Relaxed surfaces of N6HLi17 (P31m)

Miller indices refer to the conventional cell with roughly a = 6.1 Å, c = 6.2 Å. A slab's termination, or an adsorbate's site, needn't be the most stable one. Unless it was free, the lattice is the bulk crystal's, which may come from another functional.

A (11-21) slab (4 H, 68 Li and 24 N atoms), relaxed in r2SCAN with the first 40 atoms held:
96
Lattice="8.7972 0 0 -2.3717 8.4715 0 0 0 24.6574" pbc="T T F"
Li 0.317 2.022 10.212
Li 4.564 7.621 10.212
Li 3.192 2.094 10.269
Li 5.27 4.833 10.269
N 5.443 2.544 10.633
N -1.302 5.436 10.688
N 0.839 8.26 10.688
N 8.37 0.324 11.149
N 1.687 3.14 11.113
H 4.7 3.108 11.087
N 3.857 6.001 11.113
Li 0.123 6.579 11.425
Li 4.637 0.751 11.648
Li 1.752 0.895 11.58
Li 6.952 3.804 11.648
Li 6.036 6.543 11.58
Li 6.857 1.472 11.743
Li 3.111 4.313 12.059
Li 0.485 4.375 12.109
Li 2.343 6.825 12.109
Li 0.167 2.098 12.549
Li 4.451 7.745 12.549
Li 5.27 2.675 12.947
Li -2.092 8.259 12.923
Li 2.422 2.573 12.971
Li 4.601 5.446 12.971
Li -1.322 5.517 13.029
Li 0.757 8.257 13.029
N 5.353 0.388 13.447
N 7.495 3.212 13.447
N 0.929 5.968 13.392
H 0.187 6.531 13.846
N 1.715 0.953 13.872
N 3.857 3.747 13.909
N 5.97 6.563 13.872
Li 6.779 1.531 14.184
Li 3.894 1.495 14.339
Li 6.036 4.319 14.339
Li 0.123 4.175 14.407
Li 2.439 7.227 14.407
Li 4.423 0.943 7.187
Li 6.71 3.958 7.187
H -1.288 7.65 7.211
Li 3.474 4.037 7.332
Li 0.579 4.199 7.354
Li 2.538 6.782 7.354
Li 7.095 1.291 7.463
Li 1.192 1.487 7.507
Li 5.315 6.923 7.507
N 3.197 2.053 8.126
N 5.31 4.839 8.126
N -0.441 2.7 8.196
N -1.453 7.775 8.217
N 3.706 8.168 8.196
N 1.743 5.351 8.423
Li 0.186 6.532 8.74
Li 4.678 3.125 8.751
Li 2.592 0.378 8.894
Li 1.844 3.226 8.866
Li 3.816 5.826 8.866
Li 6.76 5.874 8.894
Li 8.215 0.442 9.014
Li 5.065 0.963 9.353
Li 6.863 3.334 9.353
Li 0.119 4.389 9.676
Li 2.231 7.174 9.676
Li 2.379 4.868 10.21
Li -1.331 7.682 10.156
Li 2.343 4.895 14.452
Li -1.34 7.689 14.718
Li 0.259 1.772 14.994
Li 4.789 7.744 14.994
Li 2.352 2.736 15.184
Li 4.425 5.469 15.184
Li 2.399 0.447 15.709
Li 5.216 0.471 15.732
Li 4.534 3.233 15.664
Li 7.378 3.322 15.732
Li 6.642 6.041 15.709
Li 0.682 6.155 15.709
N 0.922 3.66 16.258
N 3.149 6.597 16.258
N 7.59 0.915 16.401
N -0.669 7.18 16.546
N 3.843 1.566 16.562
N 5.954 4.349 16.562
H 6.825 1.496 16.786
Li 2.085 5.091 16.978
Li -2.096 8.262 17.112
Li -0.156 2.47 17.301
Li 2.41 2.527 17.348
Li 4.642 5.47 17.348
Li 4.005 7.956 17.301
Li -1.068 5.328 17.37
Li 1.007 8.063 17.37
Li 5.212 2.719 17.531

A (11-21) slab (4 H, 68 Li and 24 N atoms), relaxed in r2SCAN with the first 37 atoms held:
96
Lattice="8.7972 0 0 -2.3717 8.4715 0 0 0 25.0977" pbc="T T F"
Li 5.27 2.675 10.628
Li -2.092 8.259 10.604
Li 2.422 2.573 10.652
Li 4.601 5.446 10.652
Li -1.322 5.517 10.71
Li 0.757 8.257 10.71
N 5.353 0.388 11.128
N 7.495 3.212 11.128
N 0.929 5.968 11.073
H 0.187 6.531 11.527
N 1.715 0.953 11.553
N 3.857 3.747 11.589
N 5.97 6.563 11.553
Li 6.779 1.531 11.865
Li 3.894 1.495 12.02
Li 6.036 4.319 12.02
Li 0.123 4.175 12.088
Li 2.439 7.227 12.088
Li 2.343 4.895 12.183
Li 0.201 1.777 12.549
Li -1.403 7.737 12.499
Li 4.769 7.799 12.549
Li 2.309 2.697 12.989
Li 4.451 5.521 12.989
Li 2.459 0.398 13.412
Li 4.564 3.211 13.364
Li 6.706 5.996 13.412
Li 0.757 6.099 13.387
Li 5.334 0.469 13.469
Li 7.412 3.209 13.469
N 7.585 0.92 13.833
N 0.839 3.812 13.887
N 2.981 6.635 13.887
N 3.828 1.515 14.313
H 6.842 1.483 14.287
N 5.998 4.376 14.313
N -0.657 7.171 14.349
H 5.11 2.795 7.61
Li -0.04 4.38 7.642
Li 2.2 7.329 7.646
Li -0.924 7.374 7.646
Li 6.805 1.513 7.674
Li 0.558 1.738 7.793
Li 2.635 4.675 7.829
Li 4.904 7.467 7.794
Li 3.191 1.78 7.906
Li 5.573 4.917 7.906
N -1.324 5.506 8.491
N 0.766 8.262 8.49
N 5.393 2.584 8.58
N 1.67 3.113 8.618
N 3.878 6.026 8.619
N 8.192 0.46 8.75
Li 0.144 6.564 9.226
Li 4.646 0.759 9.321
Li 6.947 3.793 9.321
Li 1.734 0.804 9.35
Li 6.118 6.583 9.351
Li 3.684 3.878 9.469
Li 6.804 1.509 9.764
Li 0.699 4.399 9.837
Li 2.379 6.613 9.841
Li 0.113 2.166 10.126
Li 4.37 7.777 10.127
Li 2.303 4.902 14.676
Li -0.612 4.907 14.772
Li 4.615 7.555 14.842
Li 0.21 2.226 14.888
Li 1.259 7.931 14.85
Li 0.535 0.027 15.164
Li 5.272 2.661 15.192
Li 2.551 2.507 15.459
Li 4.589 5.175 15.554
Li 6.706 6.198 15.658
Li 2.905 6.907 15.997
Li 4.49 0.975 16.132
Li 0.098 6.619 16.07
Li 7.339 1.115 16.154
Li 6.685 3.871 16.183
Li 0.739 3.902 16.267
N 0.672 1.572 16.72
N 5.174 6.943 16.712
N 2.989 4.183 16.831
N -0.681 5.02 16.95
Li 2.262 0.344 17.049
N 5.947 2.119 16.971
N 1.507 7.721 17.014
H 2.28 4.859 17.167
Li 4.523 3.194 17.584
Li 6.151 8.445 17.555
Li 7.772 2.841 17.706
Li 3.883 5.939 17.733
Li 1.798 2.722 17.801
Li 6.612 5.849 17.787
Li 5.416 0.317 17.871
Li 0.663 6.197 17.991

A (2-1-11) slab (4 H, 68 Li and 24 N atoms), relaxed in r2SCAN with the first 39 atoms held:
96
Lattice="8.7972 0 0 2.3717 8.4715 0 0 0 24.623" pbc="T T F"
Li 1.963 1.489 10.221
Li 8.618 4.274 10.269
Li 6.439 7.147 10.269
H 9.443 7.163 10.282
Li 7.989 1.317 10.424
Li 3.422 7.339 10.424
N 5.583 2.01 10.681
N 3.441 4.834 10.681
N 10.186 7.726 10.736
N 9.295 2.631 11.152
N 7.153 5.426 11.188
N 5.04 8.242 11.152
Li 4.268 3.238 11.486
Li 7.052 3.125 11.58
Li 4.91 5.949 11.58
Li 6.237 0.462 11.71
Li 2.127 5.881 11.71
Li 8.628 6.544 11.992
Li 1.199 0.909 12.07
Li 4.051 0.914 12.074
Li 1.973 3.654 12.074
Li 8.637 4.327 12.549
Li 6.495 7.151 12.549
Li 10.361 7.859 12.818
H 2.788 2.115 13.042
Li 8.581 2.099 13.029
Li 6.476 4.912 12.981
Li 4.334 7.697 13.029
Li 5.564 2.291 13.183
Li 3.706 4.74 13.183
N 10.096 5.434 13.441
N 7.954 8.258 13.441
N 3.531 2.678 13.496
N 0.498 0.378 13.948
N 7.181 3.194 13.911
N 5.011 6.055 13.911
Li 8.782 6.661 14.246
Li 7.052 0.901 14.339
Li 2.768 6.548 14.339
Li 6.429 0.591 7.162
Li 2.302 6.032 7.162
H 5.602 4.249 7.288
Li 0.874 0.663 7.402
Li 3.763 0.838 7.402
Li 1.822 3.397 7.402
Li 7.838 3.631 7.529
Li 5.61 6.569 7.529
Li 8.509 6.454 7.612
N 7.796 1.439 8.164
N 3.488 7.12 8.164
N 5.85 4.437 8.266
N 9.472 4.796 8.252
N 7.172 7.828 8.252
N 2.572 1.951 8.454
Li 10.784 8.18 8.786
Li 9.263 2.443 8.912
Li 4.155 3.152 8.912
Li 4.85 8.262 8.912
Li 6.434 2.555 8.95
Li 4.195 5.507 8.95
Li 7.325 5.556 9.073
Li 6.228 0.298 9.351
Li 1.966 5.917 9.351
Li 4.139 0.992 9.706
Li 2.071 3.718 9.706
Li 5.719 4.338 10.18
Li 4.187 0.778 14.446
Li 1.878 3.822 14.446
Li 5.679 4.308 14.797
Li 1.883 1.428 14.912
Li 8.422 4.398 14.874
Li 6.506 6.924 14.874
Li 8.575 2.14 15.229
Li 4.372 7.681 15.229
Li 3.745 2.84 15.412
Li 10.146 5.655 15.737
Li 8.181 8.246 15.737
Li 11.004 8.346 15.717
Li 6.509 2.713 15.88
Li 4.368 5.536 15.88
N 3.399 0.288 16.302
N 1.193 3.196 16.302
N 8.193 6.214 16.283
H 7.37 5.59 16.392
N 7.138 0.952 16.504
N 2.841 6.617 16.504
N 4.866 3.691 16.6
Li 5.153 1.614 17.131
Li 2.498 1.895 17.117
Li 2.943 4.527 17.131
Li 9.006 4.576 17.265
Li 6.834 7.439 17.265
Li 9.882 7.496 17.317
Li 8.526 1.924 17.404
Li 4.151 7.692 17.404
Li 5.606 4.252 18.128

A (21-30) slab (6 H, 102 Li and 36 N atoms), relaxed in r2SCAN with the first 57 atoms held:
144
Lattice="6.3013 0 0 0 16.2417 0 0 0 27.4094" pbc="T T F"
Li 4.716 4.227 11.73
N 4.695 9.642 11.698
Li 0.41 9.725 11.727
N 1.493 15.082 11.707
Li 3.544 15.082 11.707
Li 5.757 15.082 11.707
Li 1.571 4.129 11.815
Li 2.727 9.924 11.796
Li 2.727 6.136 12.111
Li 1.571 0.742 12.214
Li 4.716 0.767 12.342
Li 0.41 6.176 12.317
N 4.695 6.192 12.403
H 0.581 11.601 12.377
N 1.618 11.601 12.377
Li 4.663 11.601 12.377
N 4.695 2.727 13.029
N 1.493 8.121 13.047
Li 3.544 8.121 13.047
Li 5.757 8.121 13.047
Li 0.41 2.661 13.086
Li 4.716 13.568 13.058
Li 1.571 13.691 13.101
Li 2.727 2.502 13.224
N 1.493 4.64 13.716
Li 3.544 4.64 13.716
Li 5.757 4.64 13.716
Li 4.716 10.028 13.74
N 4.695 15.443 13.708
Li 0.41 15.526 13.736
Li 1.571 9.929 13.825
Li 2.727 15.724 13.805
Li 2.727 11.937 14.12
Li 1.571 6.543 14.223
Li 0.41 11.976 14.326
H 0.581 1.16 14.386
N 1.618 1.16 14.386
Li 4.663 1.16 14.386
Li 4.716 6.567 14.351
N 4.695 11.993 14.413
N 4.695 8.528 15.038
Li 4.716 3.127 15.068
Li 1.571 3.25 15.11
Li 0.41 8.462 15.096
N 1.493 13.921 15.056
Li 3.544 13.921 15.056
Li 5.757 13.921 15.056
Li 2.727 8.303 15.233
N 4.695 5.002 15.717
Li 0.41 5.085 15.746
N 1.493 10.441 15.726
Li 3.544 10.441 15.726
Li 5.757 10.441 15.726
Li 4.716 15.828 15.749
Li 2.727 5.283 15.814
Li 1.571 15.73 15.834
Li 2.727 1.496 16.129
Li 4.501 14.642 5.947
Li 4.629 12.147 7.091
H 1.732 0.106 7.518
Li 4.579 8.865 7.719
N 4.599 14.163 7.718
Li 2.452 13.91 7.752
Li 6.246 15.308 7.819
Li 4.902 5.463 8.347
Li 0.348 10.512 8.355
N 4.672 10.747 8.414
Li 2.68 11.004 8.352
Li 3.725 15.956 8.356
N 1.658 16.117 8.52
Li 6.144 12.858 8.659
Li 0.413 7.702 8.861
Li 1.593 1.828 8.967
Li 4.749 2.131 9.001
N 4.763 7.383 9.059
N 1.729 12.662 9.115
Li 2.871 6.953 9.214
Li 3.797 12.798 9.167
Li 3.407 9.267 9.634
N 4.791 3.916 9.735
N 1.396 9.29 9.667
Li 4.768 14.679 9.74
Li 2.888 4.312 9.757
Li 5.591 9.261 9.812
Li 1.651 14.537 9.778
Li 0.441 4.048 9.853
Li 0.324 0.307 10.121
H 0.72 6.041 10.062
Li 2.631 0.357 10.271
N 4.626 0.451 10.271
Li 1.499 11.16 10.277
Li 4.797 11.248 10.326
N 1.658 5.752 10.378
Li 4.878 5.849 10.422
N 1.513 2.327 10.863
Li 3.547 2.34 10.967
Li 5.789 2.307 10.987
N 4.712 13.22 11.049
Li 4.662 7.773 11.094
Li 1.538 7.874 11.058
Li 0.404 13.114 11.072
Li 2.732 12.896 11.176
N 1.637 6.914 16.291
Li 1.682 12.346 16.264
Li 4.591 6.991 16.408
Li 4.704 12.401 16.397
Li 0.37 1.508 16.539
N 4.651 1.596 16.534
H 0.64 7.007 16.55
Li 5.696 3.55 17.025
Li 4.728 8.964 17.038
N 1.459 3.424 17.068
Li 1.579 9.07 17.117
Li 0.658 14.124 17.052
N 4.839 14.337 17.051
Li 3.491 3.486 17.217
N 1.62 0.019 17.589
N 4.839 10.809 17.647
Li 0.557 10.944 17.612
Li 3.584 16.226 17.606
Li 1.686 5.303 17.782
Li 2.947 14.088 17.765
Li 4.795 5.521 17.894
Li 6.038 15.835 17.926
Li 2.562 7.313 18.124
Li 3.043 11.328 18.063
Li 1.775 1.753 18.275
N 1.474 12.558 18.315
N 4.595 7.545 18.394
Li 5.493 12.712 18.379
Li 4.838 2.17 18.596
Li 0.24 7.275 18.665
Li 0.58 3.858 18.849
Li 5.788 9.382 18.948
N 4.917 4.021 19.049
N 1.482 9.18 19.044
Li 3.473 9.161 19.008
H 1.444 13.296 19.03
N 1.701 5.872 19.608
Li 1.401 10.979 19.72
Li 3.098 4.305 19.771
Li 3.732 6.448 19.75
Li 6.183 5.271 20.222
Li 1.593 7.73 20.362

A (11-20) slab (8 H, 136 Li and 48 N atoms), relaxed in r2SCAN with the first 82 atoms held:
192
Lattice="12.3596 0 0 5.9345 10.8417 0 0 0 26.456" pbc="T T F"
N 2.21 3.177 11.145
N 5.299 5.007 11.145
Li 9.356 5.068 11.097
N 11.357 8.598 11.145
N 14.446 10.428 11.145
Li 6.143 10.489 11.097
N 11.541 1.382 11.185
Li 3.303 1.481 11.188
Li 6.262 3.234 11.188
N 8.328 6.803 11.185
Li 12.45 6.902 11.188
Li 15.409 8.655 11.188
Li 7.287 1.148 11.294
Li 13.788 5.001 11.294
Li 4.074 6.569 11.294
Li 10.576 10.422 11.294
N 5.398 1.318 12.181
Li 1.247 1.372 12.181
Li 9.429 1.468 12.181
H 4.87 2.21 12.181
N 8.384 3.233 12.181
Li 12.478 3.275 12.181
Li 3.739 4.119 12.181
Li 7.345 4.985 12.181
N 11.433 5.04 12.181
N 14.545 6.739 12.181
Li 10.394 6.792 12.181
Li 6.217 6.889 12.181
H 14.017 7.631 12.181
N 5.171 8.654 12.181
Li 9.266 8.696 12.181
Li 12.886 9.54 12.181
Li 16.492 10.406 12.181
N 8.22 10.461 12.181
Li 9.948 4.07 13.039
Li 6.735 9.491 13.039
Li 11.551 1.364 13.169
Li 2.214 3.155 13.222
Li 5.316 4.993 13.222
Li 8.339 6.785 13.169
Li 11.361 8.576 13.222
Li 14.463 10.414 13.222
Li 3.726 0.383 13.287
Li 7.022 2.336 13.287
Li 12.873 5.804 13.287
Li 16.169 7.757 13.287
Li 5.964 0.364 13.956
Li 15.111 5.785 13.956
N 9.996 0.466 14.214
N 13.085 2.297 14.214
Li 4.782 2.358 14.167
N 6.784 5.887 14.214
N 9.873 7.718 14.214
Li 13.93 7.779 14.167
Li 1.688 0.524 14.258
N 3.755 4.092 14.254
Li 7.877 4.192 14.258
Li 10.835 5.945 14.258
N 12.902 9.513 14.254
Li 17.024 9.612 14.258
Li 9.215 2.291 14.363
Li 11.86 3.859 14.363
Li 6.002 7.712 14.363
Li 8.647 9.279 14.363
N 3.81 0.523 15.251
Li 7.905 0.565 15.251
Li 11.525 1.409 15.251
Li 2.772 2.275 15.251
N 6.859 2.33 15.251
N 9.972 4.029 15.251
Li 5.821 4.082 15.251
Li 14.003 4.179 15.251
H 9.443 4.921 15.251
N 12.957 5.944 15.251
Li 4.692 5.986 15.251
Li 8.312 6.83 15.251
Li 11.919 7.696 15.251
N 16.006 7.75 15.251
N 6.759 9.45 15.251
Li 14.968 9.503 15.251
Li 10.79 9.6 15.251
H 6.231 10.342 15.251
Li 11.664 1.149 7.023
Li 8.473 6.583 7.025
Li 2.246 3.193 7.085
Li 5.268 4.986 7.086
Li 11.412 8.59 7.052
Li 14.426 10.376 7.051
N 10.095 0.321 8.039
Li 15.043 5.905 8.02
Li 11.332 6.157 8.012
N 9.953 7.561 8.041
Li 16.601 9.28 8.012
N 13.127 2.237 8.113
Li 4.803 2.325 8.081
N 3.696 4.193 8.124
N 6.817 5.824 8.115
N 12.851 9.597 8.119
Li 1.993 0.689 8.159
Li 9.398 2.121 8.235
Li 11.653 3.449 8.192
Li 7.588 4.006 8.161
Li 6.459 7.698 8.193
Li 13.858 7.892 8.184
Li 8.71 9.037 8.238
Li 7.206 0.772 8.534
H 9.672 4.683 8.524
H 6.336 10.025 8.519
Li 10.947 10.317 8.531
Li 13.808 4.275 8.955
Li 4.704 6.202 8.96
Li 11.743 0.989 9.144
N 12.979 6.077 9.138
Li 8.573 6.439 9.145
N 15.882 7.796 9.14
N 3.723 0.713 9.214
Li 2.76 2.446 9.208
N 6.736 2.498 9.214
N 9.948 3.93 9.17
Li 5.678 4.175 9.209
Li 11.797 7.962 9.199
N 6.858 9.424 9.171
Li 14.794 9.732 9.199
Li 5.31 1.468 10.03
Li 9.899 0.521 10.113
Li 13.085 2.303 10.144
Li 3.675 4.228 10.089
Li 11.541 5.097 10.141
Li 6.779 5.891 10.146
Li 14.48 6.851 10.054
Li 9.871 7.828 10.115
Li 5.07 8.587 10.142
Li 12.821 9.649 10.101
Li 8.292 3.127 10.192
Li 8.357 10.491 10.191
Li 10.567 3.055 10.813
Li 7.328 8.46 10.814
Li 5.44 1.283 16.098
Li 3.767 4.085 16.247
Li 14.568 6.809 16.179
Li 13.104 2.303 16.341
Li 8.26 3.185 16.308
Li 11.575 4.976 16.285
Li 9.899 7.701 16.312
Li 5.103 8.482 16.301
Li 12.887 9.511 16.273
Li 8.33 10.533 16.272
Li 6.754 5.903 16.365
Li 10.006 0.353 16.556
Li 10.476 3.14 16.988
Li 7.31 8.543 16.977
Li 6.197 10.486 17.134
Li 12.456 6.68 17.194
Li 3.426 1.516 17.279
N 2.262 3.1 17.287
Li 6.144 3.148 17.309
N 5.309 4.945 17.338
Li 9.338 5.139 17.27
N 11.391 8.603 17.33
Li 10.284 10.332 17.302
N 8.326 6.864 17.409
Li 7.518 1.304 17.482
N 11.538 1.437 17.47
Li 13.835 4.858 17.5
Li 15.659 8.705 17.567
N 14.281 10.306 17.59
Li 4.119 6.486 17.707
N 11.361 4.997 18.223
N 14.29 6.695 18.221
Li 13.277 8.41 18.16
N 5.379 8.85 18.168
N 8.387 10.478 18.211
N 5.483 1.239 18.313
Li 1.449 1.385 18.322
N 8.384 3.182 18.264
Li 7.238 4.876 18.335
Li 10.459 6.775 18.342
Li 9.168 8.632 18.301
Li 12.26 3.204 18.362
Li 3.729 4.055 18.352
Li 6.357 7.133 18.418
Li 12.253 10.359 18.35
Li 9.694 1.744 18.476
Li 17.116 10.618 18.599
H 4.964 2.025 18.735
H 14.814 6.89 19.085
Li 9.856 4.173 19.224
Li 6.945 9.569 19.168
Li 12.749 5.8 19.302
Li 3.834 0.324 19.357
Li 7.073 2.311 19.414
Li 14.724 10.157 19.403

A (11-20) slab (8 H, 136 Li and 48 N atoms), relaxed in r2SCAN with the first 82 atoms held:
192
Lattice="12.3596 0 0 5.9345 10.8417 0 0 0 26.456" pbc="T T F"
N 2.21 3.177 11.145
N 5.299 5.007 11.145
Li 9.356 5.068 11.097
N 11.357 8.598 11.145
N 14.446 10.428 11.145
Li 6.143 10.489 11.097
N 11.541 1.382 11.185
Li 3.303 1.481 11.188
Li 6.262 3.234 11.188
N 8.328 6.803 11.185
Li 12.45 6.902 11.188
Li 15.409 8.655 11.188
Li 7.287 1.148 11.294
Li 13.788 5.001 11.294
Li 4.074 6.569 11.294
Li 10.576 10.422 11.294
N 5.398 1.318 12.181
Li 1.247 1.372 12.181
Li 9.429 1.468 12.181
H 4.87 2.21 12.181
N 8.384 3.233 12.181
Li 12.478 3.275 12.181
Li 3.739 4.119 12.181
Li 7.345 4.985 12.181
N 11.433 5.04 12.181
N 14.545 6.739 12.181
Li 10.394 6.792 12.181
Li 6.217 6.889 12.181
H 14.017 7.631 12.181
N 5.171 8.654 12.181
Li 9.266 8.696 12.181
Li 12.886 9.54 12.181
Li 16.492 10.406 12.181
N 8.22 10.461 12.181
Li 9.948 4.07 13.039
Li 6.735 9.491 13.039
Li 11.551 1.364 13.169
Li 2.214 3.155 13.222
Li 5.316 4.993 13.222
Li 8.339 6.785 13.169
Li 11.361 8.576 13.222
Li 14.463 10.414 13.222
Li 3.726 0.383 13.287
Li 7.022 2.336 13.287
Li 12.873 5.804 13.287
Li 16.169 7.757 13.287
Li 5.964 0.364 13.956
Li 15.111 5.785 13.956
N 9.996 0.466 14.214
N 13.085 2.297 14.214
Li 4.782 2.358 14.167
N 6.784 5.887 14.214
N 9.873 7.718 14.214
Li 13.93 7.779 14.167
Li 1.688 0.524 14.258
N 3.755 4.092 14.254
Li 7.877 4.192 14.258
Li 10.835 5.945 14.258
N 12.902 9.513 14.254
Li 17.024 9.612 14.258
Li 9.215 2.291 14.363
Li 11.86 3.859 14.363
Li 6.002 7.712 14.363
Li 8.647 9.279 14.363
N 3.81 0.523 15.251
Li 7.905 0.565 15.251
Li 11.525 1.409 15.251
Li 2.772 2.275 15.251
N 6.859 2.33 15.251
N 9.972 4.029 15.251
Li 5.821 4.082 15.251
Li 14.003 4.179 15.251
H 9.443 4.921 15.251
N 12.957 5.944 15.251
Li 4.692 5.986 15.251
Li 8.312 6.83 15.251
Li 11.919 7.696 15.251
N 16.006 7.75 15.251
N 6.759 9.45 15.251
Li 14.968 9.503 15.251
Li 10.79 9.6 15.251
H 6.231 10.342 15.251
Li 11.665 1.148 7.024
Li 8.474 6.581 7.023
Li 2.244 3.193 7.085
Li 5.268 4.986 7.085
Li 11.412 8.59 7.051
Li 14.427 10.376 7.051
N 10.095 0.321 8.039
Li 15.042 5.903 8.021
Li 11.33 6.156 8.01
N 9.953 7.562 8.039
Li 16.601 9.279 8.009
N 13.126 2.236 8.114
Li 4.803 2.323 8.08
N 3.696 4.191 8.124
N 6.817 5.822 8.113
N 12.852 9.597 8.119
Li 1.989 0.685 8.161
Li 9.4 2.121 8.234
Li 11.653 3.45 8.192
Li 7.59 4.005 8.16
Li 6.46 7.698 8.192
Li 13.862 7.893 8.182
Li 8.708 9.036 8.235
Li 7.204 0.77 8.534
H 9.672 4.683 8.524
H 6.329 10.026 8.522
Li 10.946 10.312 8.535
Li 13.807 4.272 8.959
Li 4.705 6.203 8.96
Li 11.742 0.991 9.145
N 12.978 6.075 9.137
Li 8.573 6.44 9.146
N 15.881 7.795 9.136
N 3.723 0.712 9.213
Li 2.761 2.446 9.207
N 6.734 2.497 9.212
N 9.948 3.928 9.168
Li 5.676 4.173 9.207
Li 11.799 7.958 9.2
N 6.859 9.424 9.168
Li 14.795 9.734 9.199
Li 5.309 1.469 10.032
Li 9.899 0.522 10.115
Li 13.085 2.303 10.146
Li 3.674 4.229 10.09
Li 11.54 5.096 10.141
Li 6.779 5.89 10.146
Li 14.479 6.851 10.054
Li 9.87 7.829 10.115
Li 5.07 8.587 10.141
Li 12.822 9.647 10.101
Li 8.293 3.125 10.192
Li 8.358 10.488 10.192
Li 10.567 3.057 10.816
Li 7.326 8.46 10.816
Li 5.44 1.284 16.101
Li 3.766 4.086 16.246
Li 14.569 6.816 16.183
Li 13.103 2.304 16.341
Li 8.258 3.186 16.31
Li 11.575 4.979 16.286
Li 9.898 7.702 16.312
Li 5.094 8.484 16.304
Li 12.889 9.509 16.274
Li 8.324 10.537 16.274
Li 6.753 5.906 16.365
Li 10.001 0.355 16.567
Li 10.476 3.143 16.988
Li 7.303 8.545 16.977
Li 6.186 10.488 17.139
Li 12.457 6.687 17.196
Li 3.427 1.522 17.285
N 2.26 3.104 17.283
Li 6.138 3.147 17.312
N 5.308 4.947 17.334
Li 9.337 5.14 17.273
N 11.39 8.605 17.328
Li 10.276 10.336 17.296
N 8.325 6.866 17.406
Li 7.52 1.308 17.487
N 11.538 1.439 17.473
Li 13.832 4.864 17.495
Li 15.658 8.718 17.607
N 14.277 10.308 17.593
Li 4.121 6.493 17.701
N 11.363 5.002 18.224
N 14.291 6.695 18.221
Li 13.282 8.416 18.169
N 5.386 8.849 18.167
N 8.389 10.483 18.212
N 5.481 1.246 18.309
Li 1.445 1.386 18.322
N 8.389 3.19 18.264
Li 7.237 4.878 18.332
Li 10.461 6.78 18.34
Li 9.167 8.635 18.299
Li 12.24 10.358 18.34
Li 12.263 3.208 18.362
Li 3.725 4.064 18.35
Li 6.361 7.136 18.42
Li 9.709 1.759 18.486
Li 17.104 10.608 18.615
H 4.966 2.027 18.746
H 14.814 6.891 19.086
Li 9.858 4.182 19.228
Li 6.948 9.573 19.167
Li 12.752 5.801 19.303
Li 3.838 0.324 19.358
Li 7.082 2.319 19.42
Li 14.662 10.236 19.424

A (10-10) slab (4 H, 68 Li and 24 N atoms), relaxed in r2SCAN with the first 48 atoms held:
96
Lattice="6.3013 0 0 0 12.2776 0 0 0 24.6927" pbc="T T F"
Li 1.571 1.963 10.431
Li 1.571 8.102 10.431
Li 4.716 2.028 10.543
Li 4.716 8.167 10.543
N 1.493 0 10.574
Li 3.544 0 10.574
Li 5.757 0 10.574
Li 0.41 4.062 10.627
N 4.695 4.106 10.551
N 1.493 6.139 10.574
Li 3.544 6.139 10.574
Li 5.757 6.139 10.574
Li 0.41 10.201 10.627
N 4.695 10.245 10.551
Li 2.727 3.957 10.809
Li 2.727 10.096 10.809
N 4.695 0.996 12.346
Li 0.41 1.084 12.346
Li 2.727 1.294 12.346
H 0.581 3.069 12.346
N 1.618 3.069 12.346
Li 4.663 3.069 12.346
Li 4.716 5.151 12.346
Li 1.571 5.281 12.346
N 4.695 7.135 12.346
Li 0.41 7.223 12.346
Li 2.727 7.433 12.346
H 0.581 9.208 12.346
N 1.618 9.208 12.346
Li 4.663 9.208 12.346
Li 4.716 11.29 12.346
Li 1.571 11.42 12.346
Li 2.727 3.957 13.884
Li 2.727 10.096 13.884
N 1.493 0 14.118
Li 3.544 0 14.118
Li 5.757 0 14.118
Li 4.716 2.028 14.149
Li 0.41 4.062 14.066
N 4.695 4.106 14.142
N 1.493 6.139 14.118
Li 3.544 6.139 14.118
Li 5.757 6.139 14.118
Li 4.716 8.167 14.149
Li 0.41 10.201 14.066
N 4.695 10.245 14.142
Li 1.571 1.963 14.262
Li 1.571 8.102 14.262
H 1.402 0.358 6.247
Li 3.249 11.518 6.532
Li 6.161 10.609 6.591
Li 5.682 0.663 7.113
Li 4.648 8.174 7.114
N 1.32 12.012 7.064
Li 2.336 9.605 7.16
N 4.395 10.126 7.194
Li 2.746 1.288 8.156
Li 6.07 2.847 8.645
Li 2.739 7.352 8.71
Li 5.816 9.402 8.713
Li 4.606 11.445 8.675
N 4.816 1.178 8.762
Li 4.724 5.305 8.779
Li 0.338 7.329 8.754
N 1.537 9.071 8.842
Li 1.63 11.119 8.791
Li 0.669 0.835 8.852
Li 1.659 4.895 8.936
N 4.676 7.205 8.863
Li 3.663 9.377 8.911
N 1.678 3.024 8.951
Li 3.651 3.032 8.961
N 1.678 3.024 15.742
Li 3.651 3.032 15.732
Li 0.669 0.835 15.841
Li 1.659 4.895 15.757
N 4.676 7.205 15.83
Li 3.663 9.377 15.781
N 4.816 1.178 15.931
Li 4.724 5.305 15.913
Li 0.338 7.329 15.939
N 1.537 9.071 15.851
Li 1.63 11.119 15.902
Li 6.07 2.847 16.048
Li 2.739 7.352 15.983
Li 5.816 9.402 15.979
Li 4.606 11.445 16.018
Li 2.746 1.288 16.537
Li 2.336 9.605 17.532
N 4.395 10.126 17.499
Li 5.682 0.663 17.58
Li 4.648 8.174 17.579
N 1.32 12.012 17.628
Li 6.161 10.609 18.102
Li 3.249 11.518 18.161
H 1.402 0.358 18.446
